Relaxed structures from a DFT study of interstitial F in amorphous In-Ga oxide (In:Ga = 3:1)

They can include metastable forms and reference structures, such as a clean host or a free molecule. Learned potentials proposed many of the starting structures, and made any amorphous part.

A periodic cell (FGa18In54O108, charge -1), relaxed in r2SCAN:
181
Lattice="13.2593 0 0 0 13.2593 0 0 0 13.2593" pbc="T T T"
O 1.664 7.694 0.078
In 5.092 10.425 0.093
O 9.847 12.483 0.086
In 4.654 1.247 0.302
Ga 5.45 4.517 0.448
O 0.218 0.006 0.547
In 8.63 10.606 0.544
O 1.517 2.352 0.647
In 3.566 7.08 0.555
O 10.746 9.836 0.604
O 11.444 6.865 0.712
O 0.227 4.895 0.829
O 7.244 3.985 0.943
O 5.448 6.282 0.909
In 11.753 11.81 0.857
Ga 1.895 4.125 0.987
O 8.647 6.512 0.995
Ga 1.569 11.963 1.046
O 3.232 13.213 1.115
O 10.203 4.476 1.178
O 4.719 3.086 1.417
In 6.981 7.649 1.399
O 11.857 2.128 1.505
O 0.194 10.67 1.474
O 6.152 0.559 1.592
O 8.808 1.143 1.929
Ga 8.485 4.979 2.051
In 10.795 8.305 2.07
O 4.675 10.664 2.086
F 8.79 8.9 2.188
In 0.409 1.367 2.338
In 7.08 2.316 2.274
In 11.98 5.322 2.272
O 7.904 11.397 2.315
O 2.505 4.691 2.634
O 3.206 7.51 2.599
Ga 3.028 0.232 2.919
In 10.344 2.477 2.853
In 5.978 12.102 2.864
O 1.435 12.527 2.901
O 11.214 12.453 2.876
O 6.133 8.417 3.068
O 0.18 6.63 3.216
O 2.426 1.9 3.337
O 8.587 3.567 3.272
Ga 1.973 6.341 3.336
In 9.087 12.746 3.299
In 3.971 3.348 3.522
O 10.69 6.623 3.49
In 4.135 9.136 3.528
In 0.174 10.599 3.552
O 7.642 5.944 3.672
O 11.629 9.275 3.737
O 11.637 3.923 3.753
O 6.056 2.587 4.018
O 4.374 13.04 4.025
O 1.97 9.633 4.234
O 12.815 1.434 4.263
O 10.065 1.081 4.436
O 4.971 4.996 4.37
Ga 6.865 7.57 4.549
O 7.059 12.966 4.455
Ga 11.695 13.224 4.631
O 8.552 8.235 4.936
In 6.883 4.315 5.037
In 12.345 7.047 4.963
In 9.97 9.696 4.951
Ga 12.666 3.23 5.093
O 4.683 10.41 5.108
O 9.428 11.656 5.119
O 12.743 11.749 5.121
In 9.27 6.193 5.15
O 2.343 6.331 5.153
O 1.246 3.367 5.286
O 5.12 7.755 5.337
Ga 4.162 6.201 5.447
In 5.884 1.188 5.595
In 3.469 11.98 5.635
O 4.052 2.4 5.659
O 2.021 0.209 5.942
Ga 2.274 1.982 5.866
O 8.758 4.022 6.02
Ga 1.643 9.125 5.982
O 12.917 5.244 6.05
O 13.158 8.583 6.102
In 9.539 2.038 6.174
In 7.65 11.952 6.246
O 7.234 6.324 6.274
O 10.771 6.782 6.389
O 11.481 2.955 6.5
O 11.483 0.192 6.667
In 1.597 4.898 6.731
O 7.736 0.805 6.77
O 1.942 10.899 6.779
O 5.099 12.815 6.782
O 6.333 3.19 6.888
In 5.146 9.342 6.867
O 7.15 10.047 6.929
In 0.426 12.488 6.863
O 10.346 9.848 6.994
O 3.894 5.356 7.091
O 3.02 8.5 7.082
In 11.433 5.018 7.537
O 2.32 2.853 7.64
In 4.431 3.403 7.665
In 10.78 11.839 7.817
Ga 7.013 6.828 8.044
In 11.949 8.89 7.981
In 7.958 3.74 8.199
In 11.771 1.687 8.345
O 9.597 2.021 8.3
O 12.74 11.197 8.257
O 8.728 11.916 8.255
O 5.446 7.825 8.372
O 0.398 0.651 8.545
In 3.425 6.929 8.512
In 8.639 9.697 8.464
O 4.432 10.557 8.528
Ga 4.699 12.407 8.524
O 9.629 4.869 8.571
O 1.617 5.859 8.559
O 0.602 8.744 8.71
In 2.28 10.006 8.703
O 12.404 3.617 8.892
In 8.124 0.671 8.951
O 6.73 5.286 9.038
O 11.712 6.748 9.015
O 8.409 7.649 9.006
O 3.095 12.941 9.178
In 2.177 1.578 9.392
O 10.622 9.669 9.55
O 4.257 2.58 9.578
O 11.186 13.12 9.613
O 6.034 13.219 9.557
O 7.206 2.485 9.827
In 0.383 7.051 9.776
In 9.844 6.276 10.002
O 7.02 9.876 10.01
O 4.112 5.739 10.108
O 3.003 8.454 10.065
In 13.17 12.234 10.121
In 5.021 8.999 10.384
O 1.593 10.856 10.488
Ga 5.528 1.61 10.566
Ga 5.881 5.706 10.631
In 12.925 3.939 10.805
O 1.614 2.953 10.899
In 6.825 11.716 10.947
O 8.361 13.148 10.913
In 2.83 4.562 11.083
O 6.25 7.403 11.148
O 1.266 0.28 11.187
O 0.907 5.619 11.225
In 10.17 12.234 11.242
O 4.809 11.016 11.304
In 3.025 12.294 11.303
In 7.989 8.508 11.382
O 13.031 8.295 11.526
O 4.102 0.811 11.626
O 8.738 5.239 11.592
In 11.179 9.356 11.644
O 9.882 7.573 11.717
O 9.131 10.339 11.7
O 12.413 2.159 11.809
In 7.752 3.407 11.824
O 12.036 11.386 11.783
O 5.79 4.349 11.865
O 11.425 4.964 11.958
In 1.921 9.256 11.983
O 6.445 1.698 12.295
Ga 0.68 1.402 12.524
O 9.242 2.151 12.478
O 4.097 8.731 12.601
Ga 9.963 5.954 12.943
In 13.225 6.61 12.886
O 2.52 11.05 13.014
O 6.873 11.882 13.018
In 11.003 3.008 13.067
O 3.193 4.938 13.127
In 8.072 0.488 13.222
O 7.044 9.176 13.248

A periodic cell (FGa18In54O108, charge -1), relaxed in HSE06:
181
Lattice="13.2593 0 0 0 13.2593 0 0 0 13.2593" pbc="T T T"
O 1.66 7.708 0.032
O 7.059 9.172 -0.001
In 5.135 10.398 0.089
O 9.858 12.487 0.07
In 4.678 1.265 0.295
O 0.2 0.006 0.546
Ga 5.494 4.519 0.46
In 8.644 10.613 0.541
In 3.546 7.083 0.565
O 10.749 9.849 0.611
O 1.474 2.372 0.659
O 11.434 6.886 0.712
O 0.232 4.95 0.862
O 5.432 6.286 0.899
In 11.747 11.808 0.862
O 7.24 3.963 0.997
Ga 1.881 4.142 0.995
O 8.617 6.484 0.983
Ga 1.557 11.979 1.044
O 3.247 13.246 1.104
O 10.212 4.495 1.184
O 4.678 3.109 1.38
In 6.976 7.635 1.393
O 11.853 2.135 1.513
O 0.188 10.694 1.495
O 6.169 0.586 1.586
O 8.83 1.124 1.939
Ga 8.502 4.96 2.055
In 10.809 8.322 2.075
O 4.728 10.649 2.076
F 8.799 8.884 2.176
In 0.406 1.367 2.336
In 7.133 2.299 2.31
In 11.974 5.344 2.28
O 7.913 11.414 2.295
O 2.515 4.702 2.634
O 3.182 7.526 2.599
In 5.991 12.123 2.836
Ga 3.037 0.253 2.902
In 10.379 2.461 2.884
O 11.214 12.469 2.874
O 1.435 12.574 2.876
O 6.126 8.364 3.07
O 8.637 3.549 3.275
O 0.181 6.619 3.263
In 9.105 12.732 3.295
O 2.453 1.916 3.353
Ga 1.975 6.336 3.357
In 3.987 3.36 3.498
O 10.707 6.647 3.495
In 4.148 9.132 3.515
In 0.165 10.589 3.556
O 7.653 5.911 3.689
O 11.607 9.316 3.727
O 11.658 3.935 3.753
O 6.069 2.588 4.018
O 4.366 13.008 4.002
O 12.802 1.449 4.242
O 1.942 9.632 4.241
O 4.968 4.982 4.396
O 10.066 1.067 4.458
O 7.047 12.955 4.451
Ga 6.861 7.543 4.56
Ga 11.712 13.226 4.628
O 8.547 8.223 4.936
In 12.355 7.001 5.006
In 9.966 9.675 4.96
Ga 12.668 3.236 5.101
In 6.87 4.31 5.064
In 9.266 6.186 5.123
O 4.628 10.383 5.116
O 9.408 11.624 5.091
O 12.775 11.766 5.106
O 2.352 6.306 5.168
O 1.24 3.363 5.304
O 5.121 7.744 5.347
Ga 4.164 6.192 5.471
In 5.878 1.172 5.585
In 3.457 11.983 5.624
O 4.068 2.385 5.659
Ga 2.287 1.979 5.837
O 2.017 0.208 5.938
O 8.738 4.004 6.028
Ga 1.632 9.132 5.989
O 12.928 5.226 6.104
O 13.149 8.565 6.117
In 9.524 2.047 6.17
In 7.668 11.952 6.23
O 7.225 6.315 6.272
O 10.756 6.704 6.368
O 11.474 2.942 6.494
O 11.519 0.165 6.671
O 7.715 0.795 6.762
In 1.606 4.882 6.757
O 1.941 10.9 6.793
O 5.059 12.825 6.775
O 6.327 3.202 6.899
In 5.136 9.345 6.861
O 7.135 10.071 6.934
In 0.43 12.488 6.867
O 10.358 9.852 6.991
O 3.891 5.35 7.115
O 3.005 8.499 7.093
O 2.326 2.848 7.627
In 11.411 4.99 7.55
In 4.425 3.384 7.652
In 10.792 11.843 7.835
Ga 7.002 6.831 8.037
In 11.969 8.945 7.998
In 7.941 3.745 8.198
O 8.747 11.919 8.225
In 11.773 1.669 8.33
O 9.604 1.984 8.276
O 12.745 11.2 8.263
O 5.439 7.832 8.358
In 8.64 9.707 8.45
In 3.419 6.933 8.525
O 4.434 10.559 8.525
Ga 4.69 12.412 8.517
O 0.404 0.645 8.55
O 9.614 4.848 8.587
O 1.615 5.875 8.573
O 0.604 8.742 8.73
In 2.284 9.997 8.706
In 8.128 0.661 8.933
O 12.364 3.593 8.907
O 11.676 6.747 9.003
O 8.402 7.664 8.971
O 6.737 5.305 9.053
O 3.103 12.949 9.201
In 2.184 1.586 9.385
O 4.281 2.517 9.529
O 10.613 9.687 9.542
O 6.043 13.201 9.546
O 11.202 13.11 9.619
O 7.226 2.476 9.81
In 0.33 7.043 9.764
In 9.805 6.293 9.976
O 7.043 9.899 10.015
O 4.102 5.728 10.116
O 3.038 8.472 10.069
In 13.182 12.236 10.129
In 5.043 9.03 10.341
O 1.609 10.858 10.484
Ga 5.534 1.587 10.553
Ga 5.87 5.723 10.639
O 1.613 2.989 10.85
In 12.894 3.92 10.808
O 8.378 13.133 10.884
In 6.824 11.733 10.95
In 2.751 4.637 11.088
O 6.249 7.434 11.117
O 1.269 0.292 11.196
O 0.838 5.624 11.214
In 10.176 12.223 11.238
O 4.822 11.006 11.319
In 3.03 12.304 11.311
In 7.985 8.528 11.39
O 12.989 8.277 11.513
O 4.133 0.791 11.636
O 8.758 5.221 11.578
In 11.171 9.352 11.636
O 9.857 7.57 11.698
O 9.148 10.329 11.713
O 12.409 2.165 11.834
In 7.765 3.397 11.78
O 12.033 11.377 11.768
O 5.841 4.379 11.882
O 11.425 4.931 11.995
In 1.965 9.271 11.978
O 6.463 1.698 12.272
Ga 0.661 1.392 12.539
O 9.233 2.165 12.501
O 4.092 8.737 12.639
Ga 9.96 5.946 12.938
In 13.212 6.629 12.888
O 2.495 11.075 13.006
O 6.9 11.889 13.009
In 10.995 3.013 13.087
O 3.131 4.979 13.113
In 8.09 0.495 13.223

A periodic cell (Ga18In54O108), relaxed in r2SCAN:
180
Lattice="13.2593 0 0 0 13.2593 0 0 0 13.2593" pbc="T T T"
O 1.587 7.699 0.097
In 4.952 10.413 0.074
O 9.786 12.446 0.094
In 4.641 1.163 0.295
Ga 5.371 4.466 0.402
In 3.461 7.027 0.524
In 8.5 10.631 0.493
O 0.11 13.195 0.574
O 1.445 2.272 0.702
O 0.174 4.835 0.761
O 5.341 6.232 0.85
O 11.417 6.858 0.8
In 11.618 11.649 0.939
Ga 1.837 4.054 0.957
O 7.208 4.09 0.969
Ga 1.477 11.908 1.042
O 10.346 9.784 1.071
O 3.178 13.193 1.106
O 10.119 4.526 1.159
O 8.716 6.741 1.241
In 6.802 7.584 1.276
O 4.748 3.013 1.403
O 11.795 2.14 1.5
O 0.115 10.6 1.475
O 6.139 0.489 1.588
O 8.754 1.116 1.9
Ga 8.463 5.018 2.124
O 4.622 10.603 2.076
In 7.025 2.313 2.192
In 11.998 5.226 2.276
In 10.413 8.089 2.261
In 0.297 1.259 2.363
O 7.85 11.227 2.376
O 2.503 4.61 2.589
O 3.213 7.428 2.589
Ga 2.98 0.184 2.909
In 10.283 2.406 2.864
In 5.936 12.021 2.87
O 11.128 12.445 2.881
O 1.39 12.471 2.889
O 6.172 8.407 3.011
O 0.2 6.499 3.208
O 8.533 3.526 3.264
Ga 1.992 6.247 3.333
In 9.005 12.705 3.253
O 2.4 1.839 3.435
In 3.974 3.296 3.496
In 4.132 9.062 3.521
O 10.687 6.407 3.568
In 0.142 10.467 3.557
O 11.616 3.818 3.74
O 7.637 5.9 3.748
O 11.659 9.075 3.741
O 6.045 2.496 3.977
O 4.345 12.991 4.003
O 1.978 9.569 4.198
O 12.744 1.306 4.298
O 4.998 4.933 4.347
O 8.763 8.275 4.31
O 7.041 12.883 4.45
O 9.981 1.052 4.456
Ga 6.954 7.608 4.5
Ga 11.566 13.105 4.686
In 6.918 4.204 4.946
In 12.373 7.016 4.919
In 10.086 9.757 4.925
Ga 12.609 3.094 5.08
O 2.375 6.236 5.141
O 4.674 10.37 5.078
O 12.675 11.638 5.111
O 9.492 11.694 5.089
In 9.3 6.208 5.23
O 1.163 3.339 5.254
O 5.161 7.717 5.282
Ga 4.204 6.155 5.423
In 5.84 1.098 5.546
O 4.051 2.361 5.626
In 3.436 11.929 5.615
Ga 2.251 1.943 5.706
O 2 0.175 5.928
O 8.761 4.088 6.022
O 13.183 8.546 6.048
Ga 1.656 9.091 5.953
O 12.88 5.264 6.101
In 9.484 2.045 6.178
In 7.718 11.933 6.236
O 7.457 6.698 6.296
O 10.81 6.925 6.448
O 11.441 2.915 6.508
O 11.454 0.094 6.707
In 1.571 4.846 6.716
O 1.921 10.859 6.741
O 7.687 0.791 6.757
In 5.139 9.323 6.842
O 7.185 9.991 6.844
In 0.392 12.484 6.834
O 5.039 12.784 6.769
O 6.347 3.229 6.852
O 10.32 9.805 6.957
O 3.952 5.348 7.082
O 3.018 8.463 7.059
O 2.309 2.848 7.552
In 4.415 3.362 7.596
In 11.424 4.984 7.568
In 11.822 8.583 7.829
In 10.844 11.704 7.933
Ga 7.08 6.912 8.097
In 7.921 3.747 8.21
O 8.743 11.901 8.234
In 11.73 1.642 8.348
O 9.554 2.012 8.3
O 12.85 11.233 8.307
O 5.46 7.844 8.372
O 0.366 0.679 8.542
In 3.435 6.9 8.476
In 8.6 9.705 8.45
O 4.383 10.535 8.511
Ga 4.634 12.391 8.507
O 9.591 4.893 8.572
O 1.638 5.801 8.56
O 0.471 8.708 8.661
In 2.162 9.973 8.677
In 8.094 0.649 8.94
O 12.329 3.58 8.925
O 6.75 5.34 9.03
O 11.712 6.671 9.072
O 8.455 7.68 9.136
O 3.043 12.944 9.18
In 2.14 1.599 9.317
O 10.637 9.716 9.415
O 4.234 2.579 9.536
O 5.992 13.22 9.526
O 11.18 13.081 9.674
O 7.183 2.487 9.834
In 0.424 7.03 9.765
O 2.935 8.43 10.024
O 6.995 9.898 10
O 4.095 5.77 10.122
In 9.898 6.141 10.133
In 13.163 12.231 10.157
In 4.97 8.995 10.342
Ga 5.495 1.622 10.547
O 1.567 10.826 10.5
Ga 5.862 5.722 10.618
O 1.596 2.947 10.844
In 12.921 3.925 10.814
In 6.734 11.731 10.921
O 8.325 13.113 10.908
In 2.806 4.549 11.028
O 1.214 0.258 11.235
O 0.882 5.614 11.245
O 6.216 7.419 11.152
In 7.992 8.483 11.325
O 4.743 10.992 11.291
In 10.144 12.204 11.274
In 2.974 12.294 11.29
In 11.187 9.306 11.415
O 13.015 8.27 11.505
O 4.106 0.777 11.61
O 8.658 5.308 11.734
O 9.908 7.571 11.745
O 9.197 10.266 11.693
O 12.382 2.173 11.841
In 7.719 3.428 11.835
O 5.763 4.337 11.83
O 11.98 11.277 11.848
O 11.341 4.991 11.89
In 1.88 9.236 11.973
O 6.421 1.709 12.305
O 9.207 2.163 12.463
Ga 0.586 1.333 12.585
O 4.034 8.683 12.583
In 13.155 6.616 12.9
Ga 9.964 6.005 13.031
O 2.488 11.025 13.027
O 6.815 11.866 12.995
In 10.954 3.032 13.066
O 3.162 4.856 13.104
In 8.039 0.487 13.175
O 7.02 9.143 13.219
